Relaxed structures: amorphous Al0.5Sc0.5O0.91N0.39 on GaN

The learned potential PET-MAD made the insulator by melting and quenching. DFT then relaxed each cell, the stacks only partly.

A periodic stack with two interfaces, and hydrogen caps where the channel is cut (Al28Ga120H18N144O57Sc28), relaxed in r2SCAN:
395
Lattice="9.5674 5.5237 0 -9.5674 5.5237 0 0 0 46.491" pbc="T T T"
Ga -1.574 2.718 0.022
Ga 0.021 5.445 0.041
Ga -6.367 5.557 0.013
Ga 4.761 2.775 0.063
Ga -1.658 8.295 0.143
Ga 1.609 8.287 0.16
N 0.023 1.814 0.641
N -4.796 4.619 0.634
N -1.593 4.577 0.615
N 4.789 4.616 0.606
N -3.217 7.323 0.635
N -0.034 7.339 0.595
N 6.362 7.368 0.627
N 3.179 1.852 0.663
N -7.96 4.618 0.654
N 1.629 4.601 0.65
N 7.939 4.602 0.655
N 3.212 7.386 0.682
Ga 0.005 1.84 2.584
Ga 3.184 1.844 2.604
Ga -7.971 4.617 2.603
Ga -4.784 4.602 2.578
Ga -1.601 4.598 2.578
Ga 1.609 4.601 2.587
Ga 4.788 4.614 2.563
Ga 7.963 4.617 2.594
Ga -3.201 7.35 2.596
Ga -0.006 7.356 2.61
Ga 3.206 7.362 2.607
Ga 6.373 7.361 2.569
N 0 0 3.237
N -4.784 2.762 3.237
N -1.595 2.762 3.237
N 1.595 2.762 3.237
N 4.784 2.762 3.237
N -6.378 5.524 3.237
N -3.189 5.524 3.237
N 0 5.524 3.237
N 3.189 5.524 3.237
N 6.378 5.524 3.237
N -1.595 8.286 3.237
N 1.595 8.286 3.237
Ga 0 0 5.194
Ga -4.784 2.762 5.194
Ga -1.595 2.762 5.194
Ga 1.595 2.762 5.194
Ga 4.784 2.762 5.194
Ga -6.378 5.524 5.194
Ga -3.189 5.524 5.194
Ga 0 5.524 5.194
Ga 3.189 5.524 5.194
Ga 6.378 5.524 5.194
Ga -1.595 8.286 5.194
Ga 1.595 8.286 5.194
N -3.189 1.841 5.835
N 0 1.841 5.835
N 3.189 1.841 5.835
N -7.973 4.603 5.835
N -4.784 4.603 5.835
N -1.595 4.603 5.835
N 1.595 4.603 5.835
N 4.784 4.603 5.835
N 7.973 4.603 5.835
N -3.189 7.365 5.835
N 0 7.365 5.835
N 3.189 7.365 5.835
Ga -3.189 1.841 7.791
Ga 0 1.841 7.791
Ga 3.189 1.841 7.791
Ga -7.973 4.603 7.791
Ga -4.784 4.603 7.791
Ga -1.595 4.603 7.791
Ga 1.595 4.603 7.791
Ga 4.784 4.603 7.791
Ga 7.973 4.603 7.791
Ga -3.189 7.365 7.791
Ga 0 7.365 7.791
Ga 3.189 7.365 7.791
N 0 0 8.432
N -4.784 2.762 8.432
N -1.595 2.762 8.432
N 1.595 2.762 8.432
N 4.784 2.762 8.432
N -6.378 5.524 8.432
N -3.189 5.524 8.432
N 0 5.524 8.432
N 3.189 5.524 8.432
N 6.378 5.524 8.432
N -1.595 8.286 8.432
N 1.595 8.286 8.432
Ga 0 0 10.389
Ga -4.784 2.762 10.389
Ga -1.595 2.762 10.389
Ga 1.595 2.762 10.389
Ga 4.784 2.762 10.389
Ga -6.378 5.524 10.389
Ga -3.189 5.524 10.389
Ga 0 5.524 10.389
Ga 3.189 5.524 10.389
Ga 6.378 5.524 10.389
Ga -1.595 8.286 10.389
Ga 1.595 8.286 10.389
N -3.189 1.841 11.029
N 0 1.841 11.029
N 3.189 1.841 11.029
N -7.973 4.603 11.029
N -4.784 4.603 11.029
N -1.595 4.603 11.029
N 1.595 4.603 11.029
N 4.784 4.603 11.029
N 7.973 4.603 11.029
N -3.189 7.365 11.029
N 0 7.365 11.029
N 3.189 7.365 11.029
H -3.189 1.841 12.049
H 0 1.841 12.049
H 3.189 1.841 12.049
H -7.973 4.603 12.049
H -1.595 4.603 12.049
H 4.784 4.603 12.049
H -3.189 7.365 12.049
H 0 7.365 12.049
H 3.189 7.365 12.049
H -3.189 1.841 16.009
H 0 1.841 16.009
H 3.189 1.841 16.009
H -7.973 4.603 16.009
H -1.595 4.603 16.009
H 4.784 4.603 16.009
H -3.189 7.365 16.009
H 0 7.365 16.009
H 3.189 7.365 16.009
N -3.189 1.841 17.029
N 0 1.841 17.029
N 3.189 1.841 17.029
N -7.973 4.603 17.029
N -4.784 4.603 17.029
N -1.595 4.603 17.029
N 1.595 4.603 17.029
N 4.784 4.603 17.029
N 7.973 4.603 17.029
N -3.189 7.365 17.029
N 0 7.365 17.029
N 3.189 7.365 17.029
Ga 0 0 17.669
Ga -4.784 2.762 17.669
Ga -1.595 2.762 17.669
Ga 1.595 2.762 17.669
Ga 4.784 2.762 17.669
Ga -6.378 5.524 17.669
Ga -3.189 5.524 17.669
Ga 0 5.524 17.669
Ga 3.189 5.524 17.669
Ga 6.378 5.524 17.669
Ga -1.595 8.286 17.669
Ga 1.595 8.286 17.669
N 0 0 19.626
N -4.784 2.762 19.626
N -1.595 2.762 19.626
N 1.595 2.762 19.626
N 4.784 2.762 19.626
N -6.378 5.524 19.626
N -3.189 5.524 19.626
N 0 5.524 19.626
N 3.189 5.524 19.626
N 6.378 5.524 19.626
N -1.595 8.286 19.626
N 1.595 8.286 19.626
Ga -3.189 1.841 20.266
Ga 0 1.841 20.266
Ga 3.189 1.841 20.266
Ga -7.973 4.603 20.266
Ga -4.784 4.603 20.266
Ga -1.595 4.603 20.266
Ga 1.595 4.603 20.266
Ga 4.784 4.603 20.266
Ga 7.973 4.603 20.266
Ga -3.189 7.365 20.266
Ga 0 7.365 20.266
Ga 3.189 7.365 20.266
N -3.189 1.841 22.223
N 0 1.841 22.223
N 3.189 1.841 22.223
N -7.973 4.603 22.223
N -4.784 4.603 22.223
N -1.595 4.603 22.223
N 1.595 4.603 22.223
N 4.784 4.603 22.223
N 7.973 4.603 22.223
N -3.189 7.365 22.223
N 0 7.365 22.223
N 3.189 7.365 22.223
Ga 0 0 22.863
Ga -4.784 2.762 22.863
Ga -1.595 2.762 22.863
Ga 1.595 2.762 22.863
Ga 4.784 2.762 22.863
Ga -6.378 5.524 22.863
Ga -3.189 5.524 22.863
Ga 0 5.524 22.863
Ga 3.189 5.524 22.863
Ga 6.378 5.524 22.863
Ga -1.595 8.286 22.863
Ga 1.595 8.286 22.863
N 0 0 24.82
N -4.784 2.762 24.82
N -1.595 2.762 24.82
N 1.595 2.762 24.82
N 4.784 2.762 24.82
N -6.378 5.524 24.82
N -3.189 5.524 24.82
N 0 5.524 24.82
N 3.189 5.524 24.82
N 6.378 5.524 24.82
N -1.595 8.286 24.82
N 1.595 8.286 24.82
Ga 7.972 4.609 25.438
Ga -3.19 1.849 25.456
Ga 0.001 1.846 25.47
Ga 3.19 1.845 25.47
Ga -4.781 4.603 25.463
Ga -1.589 4.604 25.483
Ga 1.599 4.605 25.494
Ga 4.774 4.601 25.466
Ga -3.196 7.367 25.451
Ga 0.015 7.364 25.471
Ga 3.183 7.361 25.513
Ga 1.594 10.122 25.463
N -3.2 1.861 27.408
N 0 1.856 27.411
N -7.964 4.612 27.397
N -4.769 4.609 27.415
N -1.575 4.605 27.444
N 4.768 4.59 27.41
N 7.95 4.624 27.367
N -6.367 7.369 27.438
N -3.2 7.376 27.387
N 0.039 7.369 27.414
N 1.607 4.593 27.456
N 3.184 7.353 27.496
Ga -1.59 8.285 27.941
Ga -6.366 5.521 27.998
Ga 6.353 5.538 27.96
Ga 9.55 5.524 28.036
Ga 1.594 2.747 28.07
Ga -4.781 2.779 28.053
Ga -1.599 2.761 28.073
Ga 0.013 5.532 28.085
Ga -3.159 5.552 28.065
Ga -4.766 8.28 28.068
Ga 3.199 5.486 28.183
Ga 1.595 8.329 28.166
O -1.487 8.346 29.748
O -1.669 2.523 29.905
O -6.407 5.527 29.913
O 6.216 5.478 29.852
O -3.223 5.637 29.86
O 0.185 5.634 29.939
N -0.001 10.995 29.904
O 1.599 2.7 29.964
O -4.751 2.842 29.955
O 4.684 2.874 29.962
N 3.313 5.376 30.113
N 1.645 8.526 30.107
Al -7.98 4.826 30.538
Al 4.901 4.518 30.673
Sc 7.885 4.569 30.757
Sc -4.417 4.721 30.943
Sc 3.186 7.268 30.881
Sc -0.04 7.489 30.87
Sc -0.124 1.749 30.974
Sc 1.469 4.545 31.053
Sc -6.229 7.352 31.093
Sc -3.188 1.975 31.165
O -8.016 5.913 32.074
O 1.693 6.482 32.241
O 0.231 3.293 32.313
O 2.849 3.41 32.313
O -5.154 6.052 32.33
N 7.975 6.4 32.297
O 4.556 7.058 32.349
N -0.929 8.763 32.26
N 5.744 4.424 32.387
N -3.286 3.682 32.503
Al -2.558 8.676 33.128
Sc 3.753 5.057 33.45
Sc -0.021 10.274 33.379
Al 1.464 2.823 33.547
O 1.767 9.187 33.511
Al 6.752 5.712 33.574
Sc -1.604 2.855 33.717
Sc -6.529 5.436 33.758
Al 1.796 7.408 33.784
Sc -3.303 5.42 33.88
Al 4.934 8.187 33.884
O -3.256 7.514 34.31
O 1.75 4.372 34.443
O 2.62 1.744 34.504
N -1.995 9.817 34.527
O 0.102 2.151 34.623
O -1.365 4.717 34.625
N -4.919 4.497 34.698
N 6.284 7.125 34.68
N 3.414 7.208 34.735
O 0.723 6.81 35.086
N 4.519 4.384 35.225
Al 0.288 5.07 35.363
Al -3.459 9.012 35.471
O 0.316 10.595 35.455
Sc 2.775 3.273 35.91
Al 0.178 1.171 36.064
Sc 4.756 6.288 36.07
Al -0.94 9.461 36.072
Sc 2.178 7.868 36.453
Al -4.992 4.701 36.562
N 0.801 4.154 36.993
O -6.613 4.158 37.099
O 0.326 8.624 37.053
N -2.531 9.237 37.143
O -3.791 3.644 37.193
O -4.744 6.409 37.184
N -1.185 1.362 37.297
O 1.518 1.314 37.351
O 3.067 6.414 37.466
Al -2.658 2.446 37.566
O 3.516 3.429 37.748
O 5.863 6.476 37.96
O -1.582 6.47 38.067
Al 7.465 5.373 38.215
Sc -3.261 7.51 38.222
Sc 0.226 2.706 38.334
Sc -8.196 4.795 38.347
Sc 2.269 4.902 38.445
Sc -6.21 7.116 38.508
O -1.788 3.367 38.937
Sc -0.241 8.094 38.882
Al -1.289 5.065 38.988
N -0.571 10.191 39.154
O 1.64 8.529 39.46
O 0.382 5.067 39.609
Al 5.045 6.172 39.61
O -4.581 7.171 39.748
O 1.987 2.881 39.837
O -7.186 5.768 39.877
O 6.584 5.355 39.997
O 3.724 5.065 40.096
O -1.952 8.124 40.102
O 4.732 7.826 40.198
O -2.049 5.286 40.631
Al -1.672 9.873 40.615
Sc -3.382 3.601 40.789
Sc 3.112 9.038 40.753
Al 1.712 1.518 41.124
Al 3.001 3.827 41.143
Al -4.881 6.632 41.399
Al -1.998 6.925 41.358
Sc -0.005 4.612 41.512
O 0.14 2.593 41.717
N -4.839 4.794 41.73
N 3.314 2.201 42.046
O 1.856 4.713 42.212
O -0.492 6.62 42.198
O -3.416 7.279 42.298
O -1.358 9.671 42.288
O -8.338 5.904 42.358
O 2.563 8.385 42.528
O -3.01 2.938 42.574
Al -4.111 4.277 43.443
Sc 0.065 1.723 43.606
Sc -7.862 4.59 43.667
Al 3.196 1.958 43.907
Al 7.902 4.594 43.927
Al -3.138 1.861 44.029
Al 1.827 4.651 44.011
Sc -0.065 7.259 43.965
Al 3.197 7.493 43.974
Al -3.345 7.264 44.06
N -4.764 2.804 44.512
N 1.687 2.851 44.533
N -3.253 5.527 44.493
N 6.51 5.617 44.45
N 3.096 5.782 44.546
O 0.252 5.439 44.62
O -6.511 5.783 44.603
O -1.842 8.257 44.616
N -0.051 10.797 44.584
O -1.548 2.5 44.666
O -4.825 8.041 44.666
O 1.604 8.233 44.764
Ga 6.358 5.537 46.334
Ga -3.197 5.456 46.363
Ga 3.223 5.574 46.398
Ga -4.786 2.797 46.452
Ga 1.596 2.762 46.464
Ga -0.019 11.013 46.452

A periodic stack with two interfaces, and hydrogen caps where the channel is cut (Al28Ga120H18N144O57Sc28), relaxed in r2SCAN:
395
Lattice="9.5674 5.5237 0 -9.5674 5.5237 0 0 0 46.4573" pbc="T T T"
Ga -1.629 2.705 0.03
Ga -6.351 5.518 0.059
Ga -4.815 8.26 0.06
Ga 1.598 8.267 0.115
Ga -1.608 8.306 0.329
N 3.144 1.838 0.619
N 0.015 1.864 0.609
N -1.576 4.563 0.642
N 1.594 4.603 0.634
N 8.008 4.652 0.56
N -0.021 7.338 0.639
N 6.308 7.313 0.638
N -7.96 4.604 0.658
N -4.78 4.562 0.655
N 4.763 4.56 0.674
N -3.192 7.338 0.656
N 3.176 7.331 0.67
Ga 0.013 1.852 2.549
Ga 3.168 1.847 2.569
Ga -7.973 4.614 2.598
Ga -4.785 4.59 2.59
Ga -1.589 4.595 2.585
Ga 1.6 4.593 2.561
Ga 4.777 4.603 2.599
Ga 7.981 4.643 2.586
Ga 0.013 7.346 2.631
Ga -3.209 7.351 2.629
Ga 3.201 7.355 2.598
Ga 6.363 7.362 2.576
N 0 0 3.237
N -4.784 2.762 3.237
N -1.595 2.762 3.237
N 1.595 2.762 3.237
N 4.784 2.762 3.237
N -6.378 5.524 3.237
N -3.189 5.524 3.237
N 0 5.524 3.237
N 3.189 5.524 3.237
N 6.378 5.524 3.237
N -1.595 8.286 3.237
N 1.595 8.286 3.237
Ga 0 0 5.194
Ga -4.784 2.762 5.194
Ga -1.595 2.762 5.194
Ga 1.595 2.762 5.194
Ga 4.784 2.762 5.194
Ga -6.378 5.524 5.194
Ga -3.189 5.524 5.194
Ga 0 5.524 5.194
Ga 3.189 5.524 5.194
Ga 6.378 5.524 5.194
Ga -1.595 8.286 5.194
Ga 1.595 8.286 5.194
N -3.189 1.841 5.835
N 0 1.841 5.835
N 3.189 1.841 5.835
N -7.973 4.603 5.835
N -4.784 4.603 5.835
N -1.595 4.603 5.835
N 1.595 4.603 5.835
N 4.784 4.603 5.835
N 7.973 4.603 5.835
N -3.189 7.365 5.835
N 0 7.365 5.835
N 3.189 7.365 5.835
Ga -3.189 1.841 7.792
Ga 0 1.841 7.792
Ga 3.189 1.841 7.792
Ga -7.973 4.603 7.792
Ga -4.784 4.603 7.792
Ga -1.595 4.603 7.792
Ga 1.595 4.603 7.792
Ga 4.784 4.603 7.792
Ga 7.973 4.603 7.792
Ga -3.189 7.365 7.792
Ga 0 7.365 7.792
Ga 3.189 7.365 7.792
N 0 0 8.432
N -4.784 2.762 8.432
N -1.595 2.762 8.432
N 1.595 2.762 8.432
N 4.784 2.762 8.432
N -6.378 5.524 8.432
N -3.189 5.524 8.432
N 0 5.524 8.432
N 3.189 5.524 8.432
N 6.378 5.524 8.432
N -1.595 8.286 8.432
N 1.595 8.286 8.432
Ga 0 0 10.389
Ga -4.784 2.762 10.389
Ga -1.595 2.762 10.389
Ga 1.595 2.762 10.389
Ga 4.784 2.762 10.389
Ga -6.378 5.524 10.389
Ga -3.189 5.524 10.389
Ga 0 5.524 10.389
Ga 3.189 5.524 10.389
Ga 6.378 5.524 10.389
Ga -1.595 8.286 10.389
Ga 1.595 8.286 10.389
N -3.189 1.841 11.029
N 0 1.841 11.029
N 3.189 1.841 11.029
N -7.973 4.603 11.029
N -4.784 4.603 11.029
N -1.595 4.603 11.029
N 1.595 4.603 11.029
N 4.784 4.603 11.029
N 7.973 4.603 11.029
N -3.189 7.365 11.029
N 0 7.365 11.029
N 3.189 7.365 11.029
H -3.189 1.841 12.049
H 0 1.841 12.049
H 3.189 1.841 12.049
H -7.973 4.603 12.049
H -1.595 4.603 12.049
H 4.784 4.603 12.049
H -3.189 7.365 12.049
H 0 7.365 12.049
H 3.189 7.365 12.049
H -3.189 1.841 16.009
H 0 1.841 16.009
H 3.189 1.841 16.009
H -7.973 4.603 16.009
H -1.595 4.603 16.009
H 4.784 4.603 16.009
H -3.189 7.365 16.009
H 0 7.365 16.009
H 3.189 7.365 16.009
N -3.189 1.841 17.029
N 0 1.841 17.029
N 3.189 1.841 17.029
N -7.973 4.603 17.029
N -4.784 4.603 17.029
N -1.595 4.603 17.029
N 1.595 4.603 17.029
N 4.784 4.603 17.029
N 7.973 4.603 17.029
N -3.189 7.365 17.029
N 0 7.365 17.029
N 3.189 7.365 17.029
Ga 0 0 17.669
Ga -4.784 2.762 17.669
Ga -1.595 2.762 17.669
Ga 1.595 2.762 17.669
Ga 4.784 2.762 17.669
Ga -6.378 5.524 17.669
Ga -3.189 5.524 17.669
Ga 0 5.524 17.669
Ga 3.189 5.524 17.669
Ga 6.378 5.524 17.669
Ga -1.595 8.286 17.669
Ga 1.595 8.286 17.669
N 0 0 19.626
N -4.784 2.762 19.626
N -1.595 2.762 19.626
N 1.595 2.762 19.626
N 4.784 2.762 19.626
N -6.378 5.524 19.626
N -3.189 5.524 19.626
N 0 5.524 19.626
N 3.189 5.524 19.626
N 6.378 5.524 19.626
N -1.595 8.286 19.626
N 1.595 8.286 19.626
Ga -3.189 1.841 20.266
Ga 0 1.841 20.266
Ga 3.189 1.841 20.266
Ga -7.973 4.603 20.266
Ga -4.784 4.603 20.266
Ga -1.595 4.603 20.266
Ga 1.595 4.603 20.266
Ga 4.784 4.603 20.266
Ga 7.973 4.603 20.266
Ga -3.189 7.365 20.266
Ga 0 7.365 20.266
Ga 3.189 7.365 20.266
N -3.189 1.841 22.223
N 0 1.841 22.223
N 3.189 1.841 22.223
N -7.973 4.603 22.223
N -4.784 4.603 22.223
N -1.595 4.603 22.223
N 1.595 4.603 22.223
N 4.784 4.603 22.223
N 7.973 4.603 22.223
N -3.189 7.365 22.223
N 0 7.365 22.223
N 3.189 7.365 22.223
Ga 0 0 22.863
Ga -4.784 2.762 22.863
Ga -1.595 2.762 22.863
Ga 1.595 2.762 22.863
Ga 4.784 2.762 22.863
Ga -6.378 5.524 22.863
Ga -3.189 5.524 22.863
Ga 0 5.524 22.863
Ga 3.189 5.524 22.863
Ga 6.378 5.524 22.863
Ga -1.595 8.286 22.863
Ga 1.595 8.286 22.863
N 0 0 24.82
N -4.784 2.762 24.82
N -1.595 2.762 24.82
N 1.595 2.762 24.82
N 4.784 2.762 24.82
N -6.378 5.524 24.82
N -3.189 5.524 24.82
N 0 5.524 24.82
N 3.189 5.524 24.82
N 6.378 5.524 24.82
N -1.595 8.286 24.82
N 1.595 8.286 24.82
Ga 4.785 4.615 25.434
Ga 7.98 4.611 25.445
Ga -3.183 7.364 25.411
Ga -3.189 1.844 25.482
Ga 0.007 1.847 25.501
Ga -7.964 4.609 25.498
Ga -4.791 4.598 25.489
Ga -1.593 4.599 25.469
Ga 1.592 4.601 25.482
Ga -6.396 7.352 25.465
Ga 0.013 7.368 25.465
Ga 3.183 7.381 25.48
N -3.17 7.375 27.345
N -3.179 1.841 27.437
N -7.939 4.645 27.442
N -1.601 4.602 27.441
N 1.584 4.64 27.439
N 4.78 4.638 27.364
N -6.397 7.351 27.388
N 0.02 7.384 27.41
N 3.173 7.42 27.444
N -1.553 10.141 27.373
N 0.02 1.875 27.481
N -4.762 4.582 27.453
Ga 4.76 2.772 27.849
Ga -1.583 8.302 27.939
Ga -3.195 5.558 27.981
Ga 3.193 5.569 27.983
Ga 0.029 0.02 28.057
Ga -1.594 2.754 28.094
Ga 6.419 5.504 28.065
Ga -0.022 5.554 28.059
Ga 4.789 8.261 28.105
Ga 1.647 2.793 28.18
Ga -6.344 5.536 28.212
Ga 1.583 8.358 28.164
O -4.68 8.237 29.676
O -1.653 8.332 29.843
N 6.43 5.364 29.921
O -3.195 5.728 29.922
O -0.263 5.664 29.931
O 3.263 5.707 29.886
O -0.036 10.96 29.947
O -1.646 2.783 30.013
N 1.766 2.982 30.047
O 4.861 8.048 30.022
N -6.107 5.559 30.077
N 1.399 8.484 30.061
Al 6.192 3.616 30.582
Al 4.985 6.255 30.731
Al -4.776 6.759 30.721
Al -0.206 9.248 30.652
Al 2.989 4.132 30.801
Sc -3.227 3.899 30.913
Al -1.783 6.555 30.916
Sc 1.339 6.684 30.999
Sc 0 3.692 31.133
Sc 8.031 6.323 31.19
Sc -7.687 6.566 31.233
Sc 3.119 9.217 31.319
O 4.635 4.411 31.547
O -3.267 7.62 31.659
O -0.471 7.272 31.998
O -1.147 9.886 32.037
O 1.832 4.802 32.051
O 6.055 6.79 32.142
N -0.002 1.924 32.174
N -1.718 4.851 32.236
O -5.829 7.265 32.162
O 2.773 7.28 32.309
O -4.545 4.222 32.398
N -7.419 4.977 32.568
Sc 4.682 3.287 33.319
Al -0.877 6.134 33.405
Al 2.446 5.912 33.46
Al -1.531 8.932 33.548
Sc -5.465 5.582 33.709
Al 5.747 5.96 33.733
O 6.497 4.301 33.827
Al 0.253 2.209 33.935
Sc -2.816 3.57 33.851
Al -8.433 4.9 34.063
N 4.046 5.266 34.203
N 0.767 6.091 34.381
O 0.074 9.09 34.435
N -1.781 7.316 34.581
O 6.563 7.207 34.669
O -4.78 7.315 34.656
O 1.749 2.825 34.755
O -0.913 3.324 34.76
O 0.25 0.711 34.865
O -3.901 4.671 35.001
O -6.947 5.031 35.147
Al -0.011 7.578 35.459
Sc 0.756 4.426 35.649
Al -3.328 7.422 35.699
Sc 1.824 1.378 36.272
Sc -1.76 1.804 36.299
Sc 4.288 4.835 36.256
Al 2.632 9.447 36.519
O 1.553 8.004 36.612
O 2.407 4.931 36.736
O 5.65 3.347 36.782
Al -3.744 4.613 36.816
O -0.224 5.576 37.095
O 5.438 6.226 37.078
O 0.317 2.434 37.191
O -0.892 8.125 37.167
N -3.324 6.401 37.266
N -5.378 3.964 37.443
N -2.544 3.308 37.508
O 8.174 5.745 37.577
N -8.085 4.992 37.669
Al -1.584 6.573 37.787
O -6.204 6.952 37.753
Sc 1.796 6.284 38.018
Al 0.473 8.944 37.959
Sc 6.507 4.872 38.3
Al -4.709 7.854 38.266
Sc -0.704 3.909 38.407
Sc 5.233 7.684 38.391
Al -6.276 5.274 38.48
Sc 0.057 0.843 38.757
O 4.482 4.055 38.934
O -1.474 5.775 39.391
N 3.401 6.897 39.362
O 1.29 4.947 39.454
N 0.767 8.001 39.565
O -0.526 2.504 39.725
O 6.366 6.49 39.722
O -4.574 7.162 39.948
Al 2.567 8.404 39.944
O -2.229 9.427 39.874
N -6.296 4.544 40.126
Sc 3.166 5.041 40.366
O -9.133 5.298 40.451
Sc 0.298 6.214 40.721
Sc -2.969 6.048 40.834
Sc -0.673 9.173 41.037
Sc -1.831 2.443 41.189
Al -7.51 5.295 41.225
Sc 6.227 5.1 41.273
Al -5.387 7.712 41.494
O -1.331 7.044 41.801
N 4.474 4.015 41.978
N -2.333 4.348 41.985
O -7.132 6.918 41.966
N 1.788 5.882 42.168
O -0.466 1.793 42.443
O 7.791 4.574 42.375
O -4.375 6.574 42.374
O 6.389 6.984 42.416
O 1.892 9.498 42.416
Al 1.054 1.72 43.319
Sc -1.557 5.717 43.377
Sc 2.878 7.259 43.539
Sc -3.368 3.268 43.609
Sc 7.922 6.098 43.654
Al 1.627 4.799 43.763
Al 4.645 4.291 43.87
Al -7.771 4.528 44.066
Al -4.73 6.373 44.053
N 1.557 3.074 44.362
N -9.138 5.704 44.428
N 3.252 5.453 44.524
O 4.503 8.205 44.519
O 6.165 5.088 44.595
N -3.238 5.402 44.573
O -6.258 5.49 44.598
O 0.102 5.545 44.562
O -4.806 8.117 44.643
O -1.974 2.434 44.713
O 1.694 8.404 44.743
Ga 1.574 2.811 46.218
Ga 0.109 0.076 46.321
Ga -3.164 5.45 46.435
Ga 0.007 5.472 46.433
Ga 3.189 5.501 46.414
Ga 6.3 5.478 46.407
Ga 4.724 8.25 46.398
